Relaxed structures: Pnma YScO3(100) on Pnma Bi2S3(100)

2 cells of YScO3(100) on 2 of Bi2S3(100), with [010] along [010]; the film is strained by +2.5% and +1.1% in the plane and −1.1% along its normal. The learned potential PET-MAD placed the film on the substrate, for up to three pairs of terminations. DFT then relaxed up to 6 Å on each side of the interface, with the rest of the substrate held and the rest of the film rigid, and the same atoms of each slab alone.

The interface (32 Bi, 84 O, 48 S, 28 Sc and 28 Y atoms), relaxed in r2SCAN+rVV10:
220
Lattice="7.9724 0 0 0 11.1017 0 0 0 56" pbc="T T F"
S 0.989 2.112 6.964
S 4.975 2.112 6.964
Bi 2.981 0.486 7.722
Bi 6.967 0.486 7.722
S 2.98 5.05 7.922
S 6.966 5.05 7.922
S 0.99 9.658 8.943
S 4.976 9.658 8.943
Bi 0.987 3.841 9.136
Bi 4.973 3.841 9.136
Bi 2.984 7.551 9.71
Bi 6.97 7.551 9.71
S 2.982 1.465 10.066
S 6.968 1.465 10.066
S 0.989 6.193 10.891
S 4.975 6.193 10.891
Bi 0.99 10.809 11.297
Bi 4.976 10.809 11.297
S 2.984 9.006 11.941
S 6.97 9.006 11.941
S 0.997 3.408 12.756
S 4.983 3.408 12.756
Bi 2.99 5.189 13.369
Bi 6.976 5.189 13.369
S 2.99 0.631 13.805
S 6.976 0.631 13.805
S 0.997 6.979 14.637
S 4.983 6.979 14.637
Bi 0.997 1.936 15.028
Bi 4.983 1.936 15.028
Bi 2.99 9.166 15.36
Bi 6.976 9.166 15.36
S 2.99 4.123 15.751
S 6.976 4.123 15.751
S 0.997 10.471 16.582
S 4.983 10.471 16.582
Bi 0.997 5.913 17.019
Bi 4.983 5.913 17.019
S 2.99 7.694 17.632
S 6.976 7.694 17.632
S 0.997 2.143 18.445
S 4.983 2.143 18.445
Bi 2.99 0.362 19.058
Bi 6.976 0.362 19.058
S 2.99 4.92 19.495
S 6.976 4.92 19.495
S 0.997 9.674 20.327
S 4.983 9.674 20.327
Bi 0.997 3.615 20.718
Bi 4.983 3.615 20.718
Bi 2.99 7.487 21.049
Bi 6.976 7.487 21.049
S 2.99 1.428 21.441
S 6.976 1.428 21.441
S 0.997 6.182 22.272
S 4.983 6.182 22.272
Bi 0.997 10.739 22.709
Bi 4.983 10.739 22.709
S 2.99 8.958 23.322
S 6.976 8.958 23.322
S 1.081 3.485 24.128
S 5.067 3.556 24.104
Bi 3.019 5.387 24.794
Bi 7.193 5.431 24.824
S 3.066 0.657 25.174
S 7.065 0.656 25.17
S 5.061 7.023 25.941
S 1.078 7.016 26.105
Bi 5.049 2.156 26.248
Bi 1.062 2.093 26.325
Bi 3.056 9.458 26.808
Bi 7.072 9.456 26.807
S 3.036 4.128 27.126
S 7.127 4.142 27.146
S 1.075 10.514 28.134
S 5.052 10.652 28.124
Bi 5.029 5.98 28.254
Bi 1.026 5.835 28.854
S 6.877 7.711 28.999
S 3.295 7.753 29.026
O 2.741 4.844 30.439
O 7.528 4.868 30.389
O 7.172 10.439 30.648
O 2.808 10.34 30.778
Y 5.037 9.662 30.964
O 1.054 1.862 31.142
O 1.076 7.192 31.051
Y 4.959 3.966 31.239
Y 0.947 9.368 31.309
Sc 2.904 1.048 31.498
Sc 7.144 1.111 31.475
Sc 7.09 6.615 31.457
Sc 3.029 6.659 31.458
O 5.012 0.768 31.56
O 5.072 6.034 31.659
Y 1.117 3.953 31.754
O 3.505 2.957 32.443
O 6.504 2.967 32.417
O 6.51 8.386 32.415
O 3.721 8.337 32.486
O 2.522 5.706 33.157
O 7.582 5.704 33.162
O 7.411 0.326 33.271
O 2.734 0.366 33.343
O 1.076 8.895 33.675
Y 5.028 1.293 33.87
O 1.055 3.279 33.929
Y 5.061 6.938 33.863
Sc 3.055 9.548 34.097
Sc 7.057 9.557 34.119
Sc 3.052 3.998 34.238
Sc 7.035 3.987 34.213
O 5.045 4.728 34.459
Y 1.062 6.72 34.525
O 5.062 10.22 34.453
Y 1.058 1.123 34.583
O 6.463 2.337 35.32
O 3.639 2.356 35.34
O 3.574 7.883 35.287
O 6.543 7.878 35.273
O 2.521 5.084 35.914
O 7.594 5.083 35.91
O 2.521 10.634 35.914
O 7.594 10.634 35.91
O 1.058 1.95 36.687
Y 5.042 3.906 36.68
O 1.058 7.501 36.687
Y 5.042 9.457 36.68
Sc 3.056 1.232 37.01
Sc 7.041 1.23 37.01
Sc 3.056 6.782 37.01
Sc 7.041 6.781 37.01
O 5.05 0.515 37.334
Y 1.069 4.106 37.337
O 5.05 6.065 37.334
Y 1.069 9.657 37.337
O 3.59 2.932 38.104
O 6.49 2.929 38.108
O 3.59 8.483 38.104
O 6.49 8.48 38.108
O 2.504 0.157 38.737
O 7.576 0.156 38.74
O 2.504 5.708 38.737
O 7.576 5.707 38.74
Y 5.055 1.334 39.508
O 1.065 3.292 39.511
Y 5.055 6.885 39.508
O 1.065 8.842 39.511
Sc 3.057 4.009 39.834
Sc 7.042 4.008 39.834
Sc 3.057 9.56 39.834
Sc 7.042 9.559 39.834
Y 1.055 1.131 40.163
O 5.045 4.727 40.157
Y 1.055 6.682 40.163
O 5.045 10.278 40.157
O 3.61 2.31 40.935
O 6.507 2.308 40.93
O 3.61 7.861 40.935
O 6.507 7.859 40.93
O 2.521 5.084 41.564
O 7.594 5.083 41.561
O 2.521 10.634 41.564
O 7.594 10.634 41.561
O 1.058 1.95 42.337
Y 5.042 3.906 42.33
O 1.058 7.501 42.337
Y 5.042 9.457 42.33
Sc 3.056 1.232 42.66
Sc 7.041 1.23 42.66
Sc 3.056 6.782 42.66
Sc 7.041 6.781 42.66
O 5.05 0.515 42.984
Y 1.069 4.106 42.987
O 5.05 6.065 42.984
Y 1.069 9.657 42.987
O 3.59 2.932 43.754
O 6.49 2.929 43.758
O 3.59 8.483 43.754
O 6.49 8.48 43.758
O 2.504 0.127 44.341
O 7.594 0.128 44.342
O 2.504 5.678 44.341
O 7.594 5.679 44.342
Y 5.049 1.335 45.127
Y 5.049 6.886 45.127
O 1.06 3.316 45.261
O 1.06 8.867 45.261
Sc 3.075 4.041 45.488
Sc 7.019 4.041 45.483
Sc 3.075 9.592 45.488
Sc 7.019 9.592 45.483
Y 1.062 1.072 45.828
O 5.047 4.734 45.848
Y 1.062 6.623 45.828
O 5.047 10.285 45.848
O 3.561 2.274 46.491
O 6.531 2.277 46.495
O 3.561 7.825 46.491
O 6.531 7.828 46.495
O 2.5 5.191 47.155
O 7.593 5.191 47.156
O 2.5 10.742 47.155
O 7.593 10.742 47.156
O 1.061 1.774 48.055
Y 5.05 4.102 48.123
O 1.061 7.324 48.055
Y 5.05 9.653 48.123
Sc 3.173 1.431 48.234
Sc 6.925 1.431 48.235
Sc 3.173 6.982 48.234
Sc 6.925 6.982 48.235
Y 1.061 3.899 48.363
Y 1.061 9.45 48.363
O 5.049 0.658 48.624
O 5.049 6.209 48.624
O 3.196 3.258 49.063
O 6.9 3.258 49.068
O 3.196 8.809 49.063
O 6.9 8.809 49.068

The strained slab of Pnma YScO3(100) alone (84 O, 28 Sc and 28 Y atoms), relaxed in r2SCAN+rVV10:
140
Lattice="7.9724 0 0 0 11.1017 0 0 0 32" pbc="T T F"
O 2.928 4.786 6.772
O 7.204 4.777 6.783
O 2.917 10.328 6.785
O 7.193 10.337 6.771
O 1.076 1.833 7.209
O 1.075 7.384 7.21
Y 5.062 4.139 7.477
Y 5.062 9.69 7.477
Sc 2.946 1.054 7.606
Sc 7.174 1.06 7.605
Sc 2.948 6.61 7.605
Sc 7.176 6.605 7.605
Y 1.085 3.937 7.723
Y 1.06 9.488 7.723
O 5.059 0.719 7.769
O 5.063 6.27 7.769
O 3.609 2.84 8.671
O 6.503 2.832 8.678
O 3.622 8.382 8.679
O 6.517 8.392 8.67
O 7.577 0.195 9.337
O 2.549 5.75 9.341
O 2.574 0.211 9.355
O 7.552 5.759 9.352
Y 5.053 1.402 10.004
O 1.073 3.291 9.988
Y 5.068 6.953 10.003
O 1.079 8.842 9.988
Sc 3.044 3.99 10.347
Sc 7.075 3.986 10.35
Sc 3.049 9.537 10.346
Sc 7.079 9.541 10.351
O 5.059 4.713 10.548
O 5.066 10.264 10.548
Y 1.079 1.143 10.718
Y 1.071 6.694 10.718
O 6.495 2.349 11.49
O 3.615 2.351 11.489
O 3.624 7.901 11.491
O 6.505 7.9 11.489
O 2.533 5.096 12.081
O 7.606 5.095 12.078
O 2.533 10.647 12.081
O 7.606 10.646 12.078
Y 5.054 3.918 12.847
Y 5.054 9.469 12.847
O 1.07 1.963 12.854
O 1.07 7.514 12.854
Sc 3.068 1.244 13.178
Sc 7.053 1.243 13.178
Sc 3.068 6.795 13.178
Sc 7.053 6.793 13.178
O 5.062 0.527 13.501
Y 1.082 4.118 13.505
O 5.062 6.078 13.501
Y 1.082 9.669 13.505
O 3.603 2.945 14.272
O 6.503 2.942 14.275
O 3.603 8.496 14.272
O 6.503 8.493 14.275
O 2.516 0.169 14.905
O 7.589 0.169 14.907
O 2.516 5.72 14.905
O 7.589 5.72 14.907
Y 5.067 1.346 15.675
O 1.077 3.304 15.678
Y 5.067 6.897 15.675
O 1.077 8.855 15.678
Sc 3.069 4.021 16.001
Sc 7.054 4.021 16.001
Sc 3.069 9.572 16.001
Sc 7.054 9.571 16.001
Y 1.067 1.143 16.331
O 5.058 4.739 16.325
Y 1.067 6.694 16.331
O 5.058 10.29 16.325
O 3.622 2.323 17.102
O 6.519 2.32 17.098
O 3.622 7.874 17.102
O 6.519 7.871 17.098
O 2.533 5.096 17.732
O 7.606 5.095 17.728
O 2.533 10.647 17.732
O 7.606 10.646 17.728
O 1.07 1.963 18.504
Y 5.054 3.918 18.497
O 1.07 7.514 18.504
Y 5.054 9.469 18.497
Sc 3.068 1.244 18.828
Sc 7.053 1.243 18.828
Sc 3.068 6.795 18.828
Sc 7.053 6.793 18.828
O 5.062 0.527 19.151
Y 1.082 4.118 19.155
O 5.062 6.078 19.151
Y 1.082 9.669 19.155
O 3.603 2.945 19.922
O 6.503 2.942 19.925
O 3.603 8.496 19.922
O 6.503 8.493 19.925
O 2.516 0.139 20.509
O 7.606 0.14 20.509
O 2.516 5.69 20.509
O 7.606 5.691 20.509
Y 5.061 1.348 21.295
Y 5.061 6.899 21.295
O 1.072 3.329 21.428
O 1.072 8.879 21.428
Sc 3.088 4.054 21.656
Sc 7.032 4.053 21.651
Sc 3.088 9.605 21.656
Sc 7.032 9.604 21.651
Y 1.074 1.085 21.995
O 5.059 4.746 22.015
Y 1.074 6.635 21.995
O 5.059 10.297 22.015
O 3.573 2.286 22.659
O 6.543 2.29 22.662
O 3.573 7.837 22.659
O 6.543 7.84 22.662
O 2.512 5.203 23.322
O 7.605 5.203 23.323
O 2.512 10.754 23.322
O 7.605 10.754 23.323
O 1.074 1.786 24.223
O 1.074 7.337 24.223
Y 5.062 4.114 24.29
Y 5.062 9.665 24.29
Sc 3.185 1.443 24.401
Sc 6.937 1.444 24.402
Sc 3.185 6.994 24.401
Sc 6.937 6.995 24.402
Y 1.073 3.912 24.53
Y 1.073 9.463 24.53
O 5.061 0.67 24.792
O 5.061 6.221 24.792
O 3.208 3.27 25.23
O 6.913 3.27 25.236
O 3.208 8.821 25.23
O 6.913 8.821 25.236
